Relaxed crystal structures

Cs3Cu3As2 (R-3m), relaxed in HSE06:
{"group": "R-3m", "cell": {"a": 6.398, "c": 21.162}, "sites": [["Cs", "6c", 0, 0, 0.0904], ["Cs", "3b", 0, 0, 0.5], ["Cu", "9e", 0.5, 0, 0], ["As", "6c", 0, 0, 0.2647]]}

Rb3Cu3As2 (R-3m), relaxed in HSE06:
{"group": "R-3m", "cell": {"a": 6.098, "c": 20.866}, "sites": [["Rb", "6c", 0, 0, 0.0902], ["Rb", "3b", 0, 0, 0.5], ["Cu", "9e", 0.5, 0, 0], ["As", "6c", 0, 0, 0.2586]]}

Na2CuAs (Cmcm), relaxed in HSE06:
{"group": "Cmcm", "cell": {"a": 8.84, "b": 7.196, "c": 5.325}, "sites": [["Na", "8g", 0.1738, 0.6443, 0.25], ["Cu", "4a", 0, 0, 0], ["As", "4c", 0, 0.2675, 0.25]]}

Cs2CuAs (Cmcm), relaxed in HSE06:
{"group": "Cmcm", "cell": {"a": 11.303, "b": 7.708, "c": 6.554}, "sites": [["Cs", "8g", 0.1661, 0.6575, 0.25], ["Cu", "4a", 0, 0, 0], ["As", "4c", 0, 0.2181, 0.25]]}

CsCu2As (I41/amd), relaxed in HSE06:
{"group": "I4_1/amd", "origin": 2, "cell": {"a": 5.862, "c": 14.172}, "sites": [["Cs", "4b", 0, 0.25, 0.375], ["Cu", "8c", 0, 0, 0], ["As", "4a", 0, 0.75, 0.125]]}
